Relaxed structures: Zr5TaGe4

In Zr5TaGe4, one Ge atom in 12 was replaced by Si, In or Sb. All runs used one cell of 30 atoms, in which the atoms and the lattice relaxed.

Si substituting for Ge in Zr5TaGe4 (P4/m), 1 in 12, relaxed in r2SCAN:
30
Lattice="7.0732 -0.0004 0 -0.0004 7.0753 0 0 0 11.308" pbc="T T T"
Ge 2.632 0.921 0
Ge 6.17 2.648 0
Ta 3.512 3.547 0
Si 0.913 4.425 0
Ge 4.442 6.155 0
Zr 0.006 7.057 0
Zr 4.723 1.263 1.88
Zr 1.262 2.364 1.877
Zr 5.829 4.726 1.876
Zr 2.339 5.801 1.865
Zr 7.071 0.001 3.766
Ge 2.629 0.921 3.764
Ge 6.151 2.632 3.769
Ta 3.537 3.536 3.768
Ge 0.923 4.445 3.771
Ge 4.44 6.151 3.761
Zr 4.719 1.258 5.654
Zr 1.261 2.352 5.654
Zr 5.811 4.725 5.654
Zr 2.354 5.817 5.654
Zr 7.071 0.001 7.542
Ge 2.629 0.921 7.544
Ge 6.151 2.632 7.539
Ta 3.537 3.536 7.54
Ge 0.923 4.445 7.537
Ge 4.44 6.151 7.547
Zr 4.723 1.263 9.428
Zr 1.262 2.364 9.431
Zr 5.829 4.726 9.432
Zr 2.339 5.801 9.443

Si substituting for Ge in Zr5TaGe4 (P4/m), 1 in 12, relaxed in PBEsol:
30
Lattice="7.0305 -0.0006 0 -0.0006 7.0323 0 0 0 11.1365" pbc="T T T"
Ge 2.614 0.914 0
Ge 6.132 2.628 0
Ta 3.494 3.524 0
Si 0.907 4.402 0
Ge 4.418 6.118 0
Zr 0.006 7.016 0
Zr 1.253 2.347 1.849
Zr 5.795 4.699 1.848
Zr 2.323 5.769 1.838
Zr 4.697 1.254 1.852
Zr 7.029 0 3.71
Ge 2.611 0.914 3.706
Ge 6.115 2.614 3.712
Ta 3.515 3.515 3.711
Ge 0.916 4.42 3.714
Ge 4.415 6.115 3.704
Zr 4.693 1.248 5.568
Zr 1.251 2.335 5.568
Zr 5.778 4.698 5.568
Zr 2.337 5.783 5.568
Zr 7.029 0 7.426
Ge 2.611 0.914 7.43
Ge 6.115 2.614 7.425
Ta 3.515 3.515 7.426
Ge 0.916 4.42 7.423
Ge 4.415 6.115 7.433
Zr 4.697 1.254 9.285
Zr 1.253 2.347 9.287
Zr 5.795 4.699 9.288
Zr 2.323 5.769 9.298

In substituting for Ge in Zr5TaGe4 (P4/m), 1 in 12, relaxed in r2SCAN:
30
Lattice="7.1424 -0.0161 0 -0.0161 7.139 0 0 0 11.295" pbc="T T T"
Zr 7.115 0.042 0
Ge 2.645 0.928 0
Ge 6.181 2.632 0
Ta 3.608 3.536 0
In 0.914 4.497 0
Ge 4.476 6.188 0
Zr 4.758 1.253 1.89
Zr 1.275 2.32 1.92
Zr 5.793 4.743 1.916
Zr 2.41 5.911 1.929
Ge 0.923 4.485 3.739
Zr 0.004 0 3.779
Ge 2.659 0.928 3.795
Ge 6.205 2.632 3.768
Ta 3.565 3.562 3.778
Ge 4.482 6.204 3.8
Zr 4.772 1.263 5.647
Zr 1.262 2.388 5.647
Zr 5.873 4.738 5.647
Zr 2.352 5.852 5.647
Zr 0.004 0 7.516
Ge 2.659 0.928 7.5
Ge 6.205 2.632 7.527
Ta 3.565 3.562 7.517
Ge 4.482 6.204 7.495
Ge 0.923 4.485 7.556
Zr 4.758 1.253 9.405
Zr 1.275 2.32 9.375
Zr 5.793 4.743 9.379
Zr 2.41 5.911 9.366

In substituting for Ge in Zr5TaGe4 (P4/m), 1 in 12, relaxed in PBEsol:
30
Lattice="7.0955 -0.0155 0 -0.0155 7.0922 0 0 0 11.1323" pbc="T T T"
Zr 7.067 0.042 0
Ge 2.627 0.918 0
Ge 6.143 2.614 0
Ta 3.584 3.512 0
In 0.908 4.47 0
Ge 4.448 6.15 0
Zr 4.728 1.244 1.863
Zr 1.264 2.3 1.89
Zr 5.754 4.715 1.888
Zr 2.394 5.875 1.903
Zr 0.005 0 3.723
Ge 2.641 0.921 3.743
Ge 6.167 2.615 3.712
Ta 3.542 3.539 3.723
Ge 0.915 4.456 3.681
Ge 4.455 6.166 3.748
Zr 4.744 1.257 5.566
Zr 1.252 2.372 5.566
Zr 5.838 4.709 5.566
Zr 2.334 5.813 5.566
Zr 0.005 0 7.41
Ge 2.641 0.921 7.389
Ge 6.167 2.615 7.42
Ta 3.542 3.539 7.409
Ge 4.455 6.166 7.384
Ge 0.915 4.456 7.451
Zr 1.264 2.3 9.243
Zr 5.754 4.715 9.245
Zr 2.394 5.875 9.229
Zr 4.728 1.244 9.269

Sb substituting for Ge in Zr5TaGe4 (P4/m), 1 in 12, relaxed in r2SCAN:
30
Lattice="7.1159 0.006 0 0.006 7.1176 0 0 0 11.37" pbc="T T T"
Zr 7.101 0.057 0
Ge 2.647 0.943 0
Ge 6.12 2.6 0
Ta 3.604 3.549 0
Sb 0.938 4.489 0
Ge 4.481 6.192 0
Zr 4.738 1.258 1.92
Zr 1.258 2.329 1.934
Zr 5.811 4.742 1.928
Zr 2.419 5.905 1.955
Ge 2.65 0.939 3.818
Ge 6.187 2.645 3.798
Ta 3.562 3.564 3.808
Ge 0.936 4.474 3.787
Ge 4.491 6.196 3.82
Zr 0.011 7.116 3.807
Zr 4.755 1.275 5.685
Zr 1.263 2.38 5.685
Zr 5.865 4.744 5.685
Zr 2.373 5.849 5.685
Ge 4.491 6.196 7.55
Ge 2.65 0.939 7.552
Ge 6.187 2.645 7.572
Ta 3.562 3.564 7.561
Ge 0.936 4.474 7.583
Zr 0.011 7.116 7.563
Zr 4.738 1.258 9.45
Zr 1.258 2.329 9.436
Zr 5.811 4.742 9.442
Zr 2.419 5.905 9.414

Sb substituting for Ge in Zr5TaGe4 (P4/m), 1 in 12, relaxed in PBEsol:
30
Lattice="7.0688 0.0058 0 0.0058 7.0711 0 0 0 11.207" pbc="T T T"
Zr 7.054 0.056 0
Ge 2.629 0.934 0
Ge 6.084 2.583 0
Ta 3.579 3.526 0
Sb 0.93 4.461 0
Ge 4.452 6.153 0
Zr 4.709 1.246 1.892
Zr 1.247 2.31 1.904
Zr 5.774 4.714 1.9
Zr 2.4 5.868 1.926
Ge 6.148 2.627 3.743
Ge 0.928 4.445 3.731
Ge 2.632 0.931 3.764
Ta 3.539 3.54 3.752
Ge 4.461 6.158 3.767
Zr 0.011 7.069 3.75
Zr 4.727 1.265 5.603
Zr 1.253 2.363 5.603
Zr 5.829 4.716 5.603
Zr 2.353 5.811 5.603
Ge 2.632 0.931 7.443
Ge 4.461 6.158 7.44
Ge 6.148 2.627 7.464
Ta 3.539 3.54 7.455
Ge 0.928 4.445 7.476
Zr 0.011 7.069 7.456
Zr 4.709 1.246 9.315
Zr 1.247 2.31 9.303
Zr 5.774 4.714 9.307
Zr 2.4 5.868 9.281
